Relaxed surfaces of Mg2Zr5O12 (P1)

Miller indices refer to the conventional cell with roughly a = 6.2 Å, b = 6.2 Å, c = 6.2 Å, alpha = 99.4°, beta = 99.4°, gamma = 99.4°. A slab's termination, or an adsorbate's site, needn't be the most stable one. Unless it was free, the lattice is the bulk crystal's, which may come from another functional.

A (2-10) slab (8 Mg, 48 O and 20 Zr atoms), relaxed in r2SCAN with the first 35 atoms held:
76
Lattice="6.2016 0 0 2.9726 12.334 0 0 0 25.5378" pbc="T T F"
O 3.592 1.041 10.61
O 3.635 4.121 10.594
O 6.359 6.292 10.727
O 6.476 9.349 10.677
O 3.655 7.764 10.897
Zr 1.385 4.328 11.145
Zr 7.78 7.885 11.227
Zr 4.401 5.839 11.348
Zr 1.573 1.015 11.424
Mg 4.492 9.586 11.382
Zr 7.306 11.381 11.374
Mg 4.667 2.555 11.471
O 5.877 0.447 11.94
O 5.294 11.413 11.87
O 2.45 9.861 11.965
O 2.358 5.828 12.167
O 2.012 2.785 12.292
O 5.74 4.302 12.254
O 7.419 7.865 13.246
O 4.452 2.271 13.55
O 4.541 6.297 13.483
O 4.583 9.377 13.466
O 7.308 11.548 13.599
O 1.631 0.685 13.769
Zr 2.334 9.584 14.018
Zr 5.756 0.806 14.099
Zr 5.282 4.303 14.247
Zr 5.35 11.095 14.221
Mg 2.468 2.508 14.255
Zr 2.521 6.271 14.297
Mg 5.616 7.811 14.344
O 3.271 4.334 14.742
O 6.628 2.783 14.838
O 6.826 5.702 14.813
O 3.307 11.083 15.039
O 5.252 11.692 7.376
O 2.658 9.606 7.465
O 5.458 1.05 7.794
O 5.522 4.178 7.879
O 5.592 8.014 7.889
O 2.594 2.489 7.963
Zr 3.373 11.428 8.177
Zr 6.743 2.604 8.379
Zr 3.368 0.614 8.486
Mg 6.941 9.41 8.548
Mg 3.541 4.238 8.603
Zr 6.249 6.136 8.609
Zr 3.69 8.259 8.662
O 4.267 6.132 9.045
O 7.92 7.582 9.035
O 1.54 4.683 9.063
O 7.557 11.303 9.225
O 1.355 0.562 9.391
O 4.059 10.047 9.51
O 6.438 2.67 10.337
O 2.984 8.061 15.115
O 6.693 9.494 15.121
O 5.365 0.776 16.089
O 2.541 2.225 16.231
O 5.515 11.552 16.263
O 5.256 4.534 16.449
O 5.369 7.46 16.442
O 2.675 5.986 16.53
Zr 3.286 3.902 16.943
Zr 6.824 6.05 16.901
Zr 6.415 2.485 17.032
Mg 3.396 7.879 17.043
Mg 3.597 0.74 17.063
Zr 6.334 9.466 17.119
Zr 3.42 11.464 17.131
O 7.564 7.889 17.702
O 4.332 9.638 17.679
O 7.763 10.841 17.676
O 1.33 4.149 17.756
O 4.539 2.54 17.908
O 0.942 0.844 18.007

A (10-2) slab (8 Mg, 48 O and 20 Zr atoms), relaxed in r2SCAN with the first 36 atoms held:
76
Lattice="6.0643 0 0 -2.9185 12.3787 0 0 0 25.7967" pbc="T T F"
O 3.964 5.493 10.622
O 3.917 8.619 10.651
O 4.117 1.503 10.846
O 1.268 10.768 10.844
Zr 0.052 8.748 11.25
O -2.165 12.288 11.242
Mg -0.048 5.414 11.394
Zr 3.203 10.399 11.44
Zr -0.151 12.334 11.388
Mg -0.007 1.783 11.461
Zr 3.27 3.597 11.572
Zr 3.09 6.987 11.711
O 1.933 2.052 12.109
O -0.828 3.616 12.064
O 1.84 5.153 12.14
O -0.753 7.19 12.286
O -0.831 10.302 12.257
O 1.891 8.721 12.442
O 3.312 0.11 13.355
O 2.99 10.782 13.55
O -0.203 1.529 13.578
O 3.212 3.678 13.771
O 3.143 6.792 13.774
Zr 1.996 1.658 14.177
O -0.221 5.198 14.169
Zr 1.793 5.244 14.315
Mg -1.022 10.703 14.321
Zr 5.147 3.309 14.367
Mg -0.982 7.072 14.389
Zr 2.296 8.886 14.499
Zr 2.116 12.276 14.639
O 0.959 7.341 15.037
O -1.802 8.905 14.991
O 0.866 10.442 15.067
O 1.191 0.1 15.213
O 1.114 3.212 15.184
O 2.255 2.034 7.524
O 4.98 3.46 7.715
O 2.289 5.637 7.833
O 4.994 0.098 7.924
O 2.116 8.741 7.916
O -1.079 6.98 8.003
Zr 1.019 3.418 8.375
Zr 0.96 7.09 8.452
Zr 3.907 1.692 8.643
Zr 4.178 5.137 8.574
Mg -2.021 8.769 8.639
Zr 1.409 10.656 8.716
Mg 0.785 0.165 8.858
O -0.082 9.178 9.181
O 3.353 10.641 9.248
O -0.182 12.238 9.198
O 0.176 5.094 9.358
O 0.283 2.006 9.481
O 2.875 3.501 9.512
O 1.393 7.26 10.394
O 3.834 1.6 15.367
O 4.858 3.762 16.342
O 2.28 5.349 16.316
O -1.158 6.768 16.39
O 2.236 9.022 16.687
O 2.218 11.973 16.67
O -1.326 10.514 17.125
Mg 1.008 0.089 17.234
Zr 1.057 6.933 17.193
Zr -1.888 8.5 17.155
Zr 0.682 10.594 17.158
Mg 1.017 3.621 17.307
Zr 4.194 1.813 17.402
Zr 4.077 5.186 17.557
O 0.076 1.85 17.801
O 2.983 0.187 17.861
O 0.074 8.601 17.974
O 3.064 3.398 18.126
O 0.097 5.351 18.111
O 3.024 6.985 18.193

A (111) slab (8 Mg, 48 O and 20 Zr atoms), relaxed in r2SCAN with the first 32 atoms held:
76
Lattice="9.278 0 0 -4.516 8.1614 0 0 0 25.738" pbc="T T F"
O 3.524 2.738 10.892
O 3.079 5.914 10.933
O 0.643 3.898 11.105
Zr 1.666 2.012 11.34
Zr 4.569 4.562 11.365
Zr 0.938 5.908 11.356
Zr -1.498 3.6 11.473
Mg -2.232 6.896 11.496
Mg 4.882 1.15 11.559
Zr 3.863 7.858 11.607
O -0.463 1.725 11.945
O 5.907 2.945 11.993
O 1.712 7.836 12.008
O 3.054 0.498 12.383
O -1.118 5.435 12.434
O 5.189 6.548 12.404
O 4.083 4.252 13.304
O 1.697 2.437 13.411
O 1.251 5.647 13.44
O 8.124 0.057 13.794
O -1.599 3.233 13.835
O 5.243 1.217 14.007
Zr 1.75 7.492 14.242
Zr -0.109 1.88 14.267
Zr 5.539 3.227 14.258
Zr 3.103 0.918 14.375
Mg 2.369 4.215 14.398
Zr -0.815 5.176 14.509
Mg 4.967 6.63 14.461
O -0.379 7.205 14.847
O 1.23 0.263 14.895
O 6.313 5.154 14.91
O -0.333 1.652 7.628
O 1.818 7.524 7.633
O 5.648 2.925 7.692
O 3.04 0.471 7.905
O -1.212 5.519 7.854
O 5.193 6.585 8.001
Zr 0.92 0.463 8.432
Mg 7.018 1.441 8.399
Zr 6.298 4.708 8.446
Zr -0.054 7.142 8.411
Zr 3.136 6.357 8.71
Zr 3.889 2.325 8.769
Mg 0.234 3.679 8.756
O 1.735 2.376 9.13
O 4.14 4.447 9.062
O 1.266 5.489 9.088
O 5.161 1.038 9.525
O -1.595 3.217 9.477
O 3.528 8.142 9.564
O -0.507 6.924 10.369
O 1.156 0.17 10.518
O 6.349 5.145 10.479
O 3.447 2.735 15.33
O 0.514 3.894 15.306
O 3.197 5.998 15.315
O -0.624 1.636 16.173
O 5.805 2.892 16.281
O 1.805 7.961 16.26
O 2.962 0.479 16.711
O -1.058 5.62 16.706
Zr 0.796 0.58 17.114
Zr 6.338 4.704 17.115
O 5.491 6.663 17.086
Zr 0.082 7.391 17.1
Zr 3.263 6.363 17.326
Zr 3.685 2.45 17.371
Mg 0.214 4.011 17.416
Mg 6.986 1.576 17.453
O 1.635 2.427 17.808
O 4.174 4.455 17.791
O 1.344 5.858 17.866
O 8.28 0.027 18.122
O -1.699 3.519 18.105
O 4.953 1.066 18.158

A (02-1) slab (8 Mg, 48 O and 20 Zr atoms), relaxed in r2SCAN with the first 35 atoms held:
76
Lattice="6.1229 0 0 -2.9801 12.5381 0 0 0 25.4328" pbc="T T F"
O 3.864 2.493 10.467
O 0.688 11.954 10.479
O 0.344 4.648 10.697
O 0.599 7.859 10.694
O 3.78 6.217 10.807
Zr 1.575 2.721 11.035
Zr 4.503 4.356 11.212
Mg 1.707 6.182 11.194
Mg -1.403 8.055 11.286
Zr 1.449 9.914 11.373
Zr -1.351 11.886 11.385
Zr 4.73 0.891 11.538
O -0.579 9.962 11.802
O 2.875 8.6 11.948
O 2.822 11.5 11.864
O 2.439 1.11 12.117
O -0.263 2.657 12.208
O 2.562 4.087 12.196
O 1.538 6.375 13.225
O 4.757 4.809 13.342
O -1.169 7.886 13.329
O 4.668 0.714 13.557
O 1.433 10.041 13.56
O -1.254 11.61 13.67
Zr 2.664 8.113 13.897
Mg 2.666 0.909 14.148
Zr -0.531 9.749 14.074
Mg 2.796 11.575 14.056
Zr -0.604 2.769 14.235
Zr 2.719 4.741 14.248
Zr -0.304 6.284 14.401
O 3.49 2.817 14.664
O 0.769 4.355 14.726
O 0.822 1.454 14.811
O 3.528 6.503 14.979
O -0.419 9.906 7.486
O 2.609 8.135 7.626
O 2.531 11.709 7.723
O -0.518 6.426 7.769
O -0.478 2.663 7.855
O 2.732 0.755 7.975
Zr 3.663 9.973 8.168
Mg 0.658 1.007 8.313
Zr 0.534 11.518 8.386
Mg 3.68 2.563 8.474
Zr 0.207 4.464 8.536
Zr 0.668 7.989 8.639
Zr 3.719 6.614 8.681
O 1.724 6.101 8.943
O 4.32 4.566 9.006
O 1.784 3.196 9.061
O -1.558 8.349 9.314
O 1.714 9.803 9.323
O -1.53 11.18 9.449
O 0.436 1.006 10.351
O 0.839 8.025 15.093
O 3.636 9.473 15.073
O 2.868 0.669 16.095
O -0.222 10.262 16.089
O 2.602 11.785 16.056
O -0.635 2.913 16.425
O 2.898 4.499 16.511
O -0.374 6.066 16.452
Zr 0.56 0.993 16.849
Zr 3.502 2.493 16.819
Mg 0.848 4.345 16.803
Mg 3.724 6.423 16.983
Zr 0.621 8.167 17.119
Zr -2.283 10.106 17.052
Zr 0.817 11.728 17.195
O 1.648 2.476 17.706
O 1.986 7.006 17.702
O -1.402 8.37 17.66
O 1.829 9.906 17.751
O -1.443 11.785 17.85
O 4.717 0.914 17.894
